Relaxed structures from a DFT study of these cases:
- an O vacancy with added NH near the interface of amorphous HfO2 on amorphous InGa3Zn2O8
- an O vacancy near the interface of amorphous HfO2 on amorphous InGa3Zn2O8

They can include metastable forms and reference structures, such as a clean host or a free molecule. Learned potentials proposed many of the starting structures, and made any amorphous part.

A periodic cell (Ga30HHf40In10NO159Zn20), relaxed in HSE06:
261
Lattice="11 0 0 0 11 0 0 0 25.96" pbc="T T T"
O 6.286 8.413 0.007
Ga 0.873 4.861 0.166
O 0.638 1.343 0.377
Ga 1.81 9.364 0.556
O 4.511 5.764 0.729
O 4.293 10.998 0.654
O 0.525 8.072 0.826
O 10.282 5.852 0.928
O 3.449 8.474 0.902
Zn 4.767 1.901 0.985
In 9.75 2.448 1.092
O 7.721 9.972 1.305
Zn 7.296 0.861 1.7
O 1.831 5.514 1.656
O 7.185 5.867 1.702
Zn 7.082 7.977 1.777
In 9.788 9.816 1.829
O 1.038 10.374 1.939
Ga 1.403 1.297 2.129
O 6.223 2.629 2.135
Zn 5.709 4.589 2.078
Ga 4.502 9.786 2.085
O 3.152 2.034 2.175
Ga 0.515 6.776 2.255
O 9.027 7.789 2.342
O 0.587 3.028 2.385
In 3.467 6.775 2.443
O 9.351 0.87 2.465
O 8.905 3.738 2.539
Ga 8.898 5.626 2.528
Zn 2.618 3.851 2.685
O 5.216 8.089 2.853
O 5.774 0.062 2.973
O 1.723 7.858 3.133
O 4.224 4.921 3.358
O 10.597 5.797 3.535
O 3.341 10.179 3.462
Zn 7.558 2.887 3.613
Zn 4.044 1.02 3.699
Ga 1.513 9.664 3.72
Ga 0.157 4.071 3.877
O 10.29 9.65 3.97
O 1.173 0.763 4.068
O 8.19 6.06 4.29
In 10.088 0.801 4.493
In 9.039 7.97 4.486
Ga 6.744 10.664 4.459
O 1.891 4.275 4.55
Ga 5.437 7.892 4.702
O 7.088 8.899 4.669
O 8.026 0.973 4.931
O 3.465 6.906 4.873
O 10.238 2.974 5.027
O 6.603 3.583 5.08
Ga 3.45 5.064 5.142
O 3.685 1.967 5.275
Ga 7.215 5.208 5.546
O 1.606 9.306 5.569
O 5.899 6.456 5.705
O 5.87 0.254 5.962
In 1.898 1.271 6.01
Ga 2.75 8.03 6.116
Zn 5.07 2.918 6.159
O 4.561 8.708 6.315
O 9.723 7.91 6.438
O 10.804 0.337 6.536
Zn 0.008 9.329 6.665
Ga 7.46 1.117 6.755
Ga 10.428 3.415 6.796
O 4.069 4.544 6.808
Ga 4.724 10.395 7.082
O 1.031 2.651 7.308
O 7.944 5.196 7.261
O 10.529 5.156 7.295
O 3.013 0.019 7.37
Zn 5.65 7.25 7.403
O 6.325 2.333 7.562
O 9.083 2.328 7.567
Ga 9.107 6.631 7.608
O 2.022 7.451 7.696
O 8.309 10.775 7.782
Ga 9.931 0.641 8.189
O 7.396 7.665 8.206
Zn 0.897 5.926 8.291
O 0.377 9.846 8.643
O 5.771 10.406 8.573
In 7.685 3.622 8.68
Ga 4.201 4.699 8.734
Ga 7.426 9.426 8.83
O 4.52 6.685 8.864
Ga 2.179 10.371 8.887
Zn 1.74 2.708 9.016
Zn 5.502 1.519 9.148
O 3.744 2.917 9.122
O 10.167 6.927 9.204
Ga 2.828 7.419 9.434
O 5.992 4.66 9.499
O 2.349 5.503 9.6
O 3.433 9.205 9.563
O 1.946 0.815 9.955
O 9.936 1.001 10.022
Ga 10.692 8.735 10.002
O 7.192 2.046 10.091
O 8.909 9.361 10.124
In 6.289 6.643 10.179
O 8.842 4.163 10.43
O 6.383 8.835 10.453
O 1.309 7.882 10.576
O 4.816 0.724 10.723
Ga 9.516 5.872 10.658
Ga 4.84 9.906 10.657
O 1.128 3.192 10.77
Ga 8.334 0.896 10.971
In 3.339 2.067 11.127
Zn 0.516 0.516 11.17
O 8.112 6.875 11.15
Ga 1.843 4.868 11.418
Zn 7.242 3.391 11.587
O 3.533 4.062 11.722
O 10.94 5.361 11.672
Ga 7.895 8.824 11.661
O 0.071 9.657 11.822
O 5.054 6.684 11.852
In 10.319 3.146 12.062
O 7.612 10.702 12.168
O 4.47 9.417 12.372
O 8.477 2.032 12.472
Ga 4.805 5.046 12.539
Ga 1.112 8.093 12.468
O 2.047 6.379 12.784
O 2.933 1.106 12.902
O 0.138 1.328 12.91
N 6.317 4.095 13.089
Zn 5.633 8.086 13.153
O 1.224 3.819 13.335
O 7.544 8.251 13.345
H 6.978 4.823 13.364
O 10.559 7.481 13.39
Zn 10.378 10.478 13.441
Zn 3.388 10.306 13.576
O 9.6 4.259 13.756
Hf 0.155 5.575 13.838
Hf 7.414 0.856 14.047
O 2.101 8.668 14.021
Hf 1.774 2.121 14.12
O 4.204 5.266 14.334
Zn 8.951 7.638 14.504
Hf 3.119 6.936 14.652
O 8.86 10.716 14.682
O 5.694 1.889 14.859
O 4.893 7.906 14.938
O 0.293 10.52 15.139
Hf 5.306 3.829 15.211
O 6.167 10.495 15.225
O 8.534 2.146 15.302
O 1.576 5.747 15.302
O 3.057 10.827 15.419
O 3.165 2.887 15.477
O 9.986 5.942 15.596
Hf 8.917 4.149 15.733
O 7.051 4.932 15.668
O 0.675 1.94 15.802
Hf 9.961 0.829 16.077
O 8.011 7.896 16.15
Hf 1.55 9.422 16.154
Hf 4.738 0.593 16.26
Hf 6.172 8.739 16.357
O 2.687 7.668 16.569
O 10.958 8.075 16.787
O 10.937 4.032 16.954
Hf 0.585 6.141 17.023
Hf 1.882 2.971 17.172
O 5.284 3.983 17.201
O 4.75 9.779 17.461
O 9.946 10.387 17.527
O 5.48 7.196 17.596
O 6.046 1.175 17.699
O 8.428 4.283 17.703
O 3.516 1.774 17.849
Hf 6.785 5.554 17.845
Hf 9.079 8.484 17.802
O 9.581 1.84 17.858
O 2.12 10.066 17.905
O 2.124 4.838 17.971
O 7.342 9.586 18.009
Hf 3.655 8.082 18.395
O 1.077 1.75 18.618
O 8.198 6.805 18.701
Hf 10.072 3.64 18.849
Hf 5.275 2.774 18.863
O 10.745 5.745 18.883
O 1.685 7.546 19.043
Hf 10.177 0.457 19.228
Hf 6.561 0.003 19.331
Hf 2.705 0.463 19.323
O 6.135 4.678 19.515
O 3.838 6.391 19.615
O 10.103 8.389 19.584
O 6.969 2.078 19.854
Hf 1.789 5.637 19.892
O 4.676 0.931 19.996
O 3.49 9.424 20.007
O 8.471 10.81 20.141
O 8.881 4.492 20.247
O 0.83 10.73 20.179
O 0.756 3.908 20.293
O 9.917 2.083 20.444
O 4.168 3.426 20.448
Hf 9.442 6.464 20.437
Hf 0.894 8.736 20.541
O 6.226 9.799 20.989
O 2.385 1.576 21.133
Hf 4.726 5.323 21.177
Hf 7.595 3.32 21.3
O 0.394 6.756 21.283
O 8.086 7.686 21.344
Hf 0.596 2.321 21.51
O 2.666 5.603 21.725
Hf 4.423 9.061 21.844
Hf 8.173 9.626 21.838
Hf 4.208 2.013 22.026
O 6.609 4.927 22.026
O 5.305 7.194 21.983
O 10.316 9.457 21.968
O 2.318 8.435 22.074
O 6.216 2.17 22.52
O 9.104 5.682 22.462
O 4.244 10.968 22.526
O 8.686 2.824 22.934
O 4.221 3.98 22.906
Hf 7.24 6.689 22.95
O 0.477 3.479 23.123
Hf 1.659 6.777 23.059
O 0.451 0.947 23.229
O 7.215 8.726 23.492
O 8.72 10.754 23.51
Hf 10.718 10.164 23.772
Hf 9.665 4.372 23.861
O 3.175 1.711 24.024
O 0.386 8.215 23.977
O 4.276 8.926 24.006
Hf 7.101 2.225 24.409
O 3.116 6.37 24.397
O 0.322 5.796 24.487
O 5.798 5.987 24.473
Hf 3.938 10.858 24.555
O 6.091 0.32 24.689
Hf 1.276 2.19 24.663
O 8.49 6.616 24.722
Hf 4.146 4.503 24.784
O 8.037 3.952 25.047
O 1.923 10.302 24.957
Hf 7.521 9.968 25.143
O 5.422 3.025 25.404
Hf 10.216 7.361 25.382
Hf 4.64 7.474 25.359
O 10.682 3.504 25.526
O 2.336 3.834 25.461
O 9.634 9.419 25.512
Zn 7.231 5.513 25.799
O 8.218 1.316 25.887

A periodic cell (Ga30Hf40In10O160Zn20), relaxed in r2SCAN:
260
Lattice="11 0 0 0 11 0 0 0 25.96" pbc="T T T"
O 6.268 8.366 0.013
Ga 0.859 4.912 0.14
O 0.631 1.475 0.512
Ga 1.81 9.42 0.589
O 4.383 10.963 0.645
O 4.507 5.745 0.794
O 0.428 8.195 0.84
O 10.284 5.895 0.913
O 3.425 8.468 0.935
Zn 4.84 1.869 0.96
In 9.693 2.457 1.064
O 7.713 9.953 1.304
O 1.836 5.638 1.598
Zn 7.303 0.842 1.734
O 7.174 5.857 1.737
Zn 7.073 7.979 1.822
In 9.794 9.8 1.848
O 1.042 10.432 1.965
O 3.221 2.023 2.123
O 6.213 2.672 2.147
Zn 5.658 4.597 2.099
Ga 4.546 9.804 2.124
Ga 1.441 1.357 2.224
Ga 0.476 6.84 2.235
Zn 2.697 3.91 2.34
O 9.016 7.774 2.394
O 9.348 0.878 2.463
O 8.912 3.732 2.529
In 3.467 6.848 2.54
O 0.848 3.199 2.601
Ga 8.883 5.619 2.581
O 5.281 8.128 2.906
O 5.809 0.1 3.01
O 1.667 7.901 3.174
O 4.052 4.846 3.42
O 10.587 5.842 3.539
O 3.345 10.237 3.453
Zn 7.56 2.906 3.629
Zn 4.072 1.077 3.727
Ga 1.505 9.717 3.734
O 10.303 9.668 4.008
O 1.168 0.789 4.098
Ga 0.299 4.207 4.054
O 8.187 6.038 4.375
In 10.081 0.832 4.514
Ga 6.777 10.687 4.508
In 9.116 7.937 4.554
O 7.188 8.93 4.709
O 3.586 6.99 4.803
Ga 5.545 7.915 4.818
O 8.031 1.04 4.945
O 10.283 3.005 5.026
O 6.598 3.586 5.106
O 3.579 2.087 5.243
O 1.621 4.926 5.227
Ga 3.486 5.153 5.254
Ga 7.185 5.206 5.639
O 1.675 9.419 5.591
O 5.888 6.465 5.855
O 5.851 0.36 5.957
In 1.894 1.192 6.085
Ga 2.896 8.165 6.052
Zn 5.032 2.915 6.165
O 4.62 8.83 6.24
O 10.142 7.647 6.389
O 10.793 0.32 6.576
Zn 0.867 6.08 6.686
Zn 0.062 9.331 6.69
Ga 7.45 1.184 6.79
Ga 10.386 3.38 6.823
O 4.135 4.552 6.888
Ga 4.772 10.426 7.105
O 0.992 2.631 7.324
O 10.36 5.122 7.296
O 3.053 0.025 7.441
O 7.726 5.275 7.461
O 2.148 7.297 7.504
O 9.027 2.331 7.582
O 6.27 2.379 7.599
Ga 9.114 6.646 7.686
Zn 5.993 6.886 7.779
O 7.632 7.888 7.794
O 8.291 10.805 7.771
Ga 9.897 0.645 8.223
O 0.426 9.719 8.638
O 5.774 10.425 8.607
In 7.627 3.596 8.771
Ga 7.431 9.405 8.805
Ga 4.168 4.655 8.854
Ga 2.205 10.314 8.944
Zn 1.662 2.72 9.037
O 4.648 6.57 9.078
Zn 5.388 1.547 9.15
O 3.667 2.868 9.175
O 10.023 6.885 9.32
Ga 2.806 7.259 9.337
O 3.423 9.091 9.588
O 2.529 5.397 9.672
O 1.82 0.786 9.919
O 5.893 4.397 9.864
Ga 10.693 8.588 9.961
O 9.916 0.988 10.056
O 7.15 1.876 10.08
O 8.922 9.283 10.085
O 6.407 8.791 10.391
O 8.833 4.014 10.482
O 1.323 7.745 10.557
Ga 4.907 9.87 10.58
O 4.673 0.692 10.664
Ga 9.4 5.771 10.68
O 1.113 3.15 10.834
Ga 8.315 0.809 11.01
O 7.855 6.652 11.093
Zn 0.476 0.356 11.191
In 3.201 2.006 11.171
Ga 1.843 4.858 11.297
In 5.843 5.959 11.302
Zn 7.001 3.275 11.544
Ga 7.886 8.579 11.523
O 10.869 5.254 11.698
O 0.025 9.531 11.806
In 10.207 3.088 12.016
O 3.404 3.871 12.126
O 7.988 10.53 12.292
Ga 1.088 8.012 12.419
O 4.899 9.748 12.441
O 8.184 2.025 12.524
O 4.607 6.914 12.63
O 2.581 0.774 12.73
O 6.328 4.462 12.843
O 1.983 6.153 12.75
O 10.803 1.207 12.854
O 7.69 8.119 13.295
Zn 5.818 8.361 13.344
Zn 9.951 10.189 13.318
O 10.583 7.414 13.416
Zn 3.454 10.189 13.477
O 1.135 3.454 13.674
O 9.624 4.168 13.79
Hf 0.173 5.502 13.815
Ga 2.913 3.899 13.912
O 2.192 8.604 13.876
Hf 7.407 0.799 14.073
Hf 1.38 1.328 14.195
Hf 3.407 6.928 14.34
O 5.747 2.108 14.563
Zn 8.904 7.37 14.561
O 4.167 5.036 14.681
Hf 5.916 4.127 14.783
O 0.341 10.588 14.901
O 8.762 10.583 14.862
O 4.922 8.069 15.051
O 3.013 2.537 15.25
O 1.706 5.697 15.209
O 8.475 2.111 15.341
O 5.994 10.652 15.255
O 3.028 10.882 15.307
O 7.417 5.171 15.558
O 10.096 5.945 15.597
Hf 9.147 4.075 15.796
Hf 4.624 1.066 15.979
O 0.506 1.845 15.971
O 7.945 7.893 16.149
Hf 1.58 9.384 16.065
Hf 9.85 0.74 16.163
O 2.706 7.678 16.506
Hf 6.18 8.887 16.474
O 0.008 8.103 16.671
O 5.573 3.909 16.922
O 10.979 4.05 16.936
Hf 0.768 6.202 16.965
Hf 1.826 2.973 17.105
O 5.925 1.185 17.533
O 5.504 7.186 17.544
O 10.111 10.337 17.559
O 3.499 1.862 17.718
O 8.473 4.244 17.702
Hf 6.849 5.591 17.731
Hf 9.149 8.453 17.724
O 2.147 10.137 17.763
O 9.511 1.778 17.926
O 4.921 9.7 17.927
O 7.51 9.705 17.919
O 2.179 4.814 17.954
Hf 3.677 8.048 18.357
O 1.107 1.916 18.633
Hf 5.29 2.862 18.693
O 8.251 6.815 18.654
O 10.777 5.734 18.821
Hf 10.101 3.621 18.869
O 1.654 7.511 18.925
Hf 2.643 0.508 19.24
Hf 6.36 10.944 19.189
Hf 10.005 0.372 19.317
O 6.074 4.757 19.368
O 10.132 8.411 19.532
O 3.824 6.428 19.609
O 6.888 2.094 19.733
O 4.58 0.93 19.914
Hf 1.771 5.618 19.87
O 3.21 9.402 20.038
O 0.779 10.759 20.098
O 8.284 10.825 20.146
O 8.883 4.493 20.231
O 4.173 3.434 20.355
O 0.711 3.937 20.361
Hf 9.46 6.483 20.4
O 9.88 2.065 20.473
Hf 0.988 8.755 20.46
O 6.087 9.732 20.895
O 2.345 1.574 21.127
Hf 4.731 5.315 21.115
Hf 7.602 3.249 21.233
O 0.409 6.791 21.229
O 8.044 7.666 21.297
Hf 0.57 2.313 21.543
O 2.659 5.609 21.703
Hf 4.332 9.039 21.841
Hf 8.033 9.61 21.794
Hf 4.198 2.004 21.938
O 6.627 4.893 21.934
O 10.214 9.513 21.878
O 5.265 7.168 21.988
O 2.269 8.447 22.123
O 9.125 5.709 22.449
O 6.219 2.133 22.45
O 4.212 10.96 22.498
O 4.223 3.961 22.847
O 8.696 2.816 22.898
Hf 7.215 6.657 22.925
Hf 1.632 6.766 23.043
O 0.506 3.472 23.161
O 0.393 0.949 23.267
O 7.143 8.689 23.469
O 8.598 10.773 23.455
Hf 10.588 10.166 23.687
Hf 9.654 4.374 23.84
O 0.338 8.244 23.939
O 3.169 1.738 24.009
O 4.242 8.919 24.022
Hf 7.111 2.191 24.357
O 3.092 6.342 24.392
O 0.3 5.818 24.462
O 5.769 5.944 24.477
Hf 3.941 10.876 24.547
O 6.076 0.316 24.641
Hf 1.282 2.162 24.709
Hf 4.15 4.463 24.729
O 8.455 6.606 24.715
O 8.017 3.947 25.011
O 1.939 10.411 25.022
Hf 7.459 9.926 25.138
O 5.433 2.997 25.355
Hf 4.598 7.449 25.385
Hf 10.176 7.387 25.354
O 9.543 9.418 25.433
O 10.664 3.537 25.532
O 2.339 3.834 25.512
Zn 7.214 5.494 25.826
O 8.185 1.312 25.889
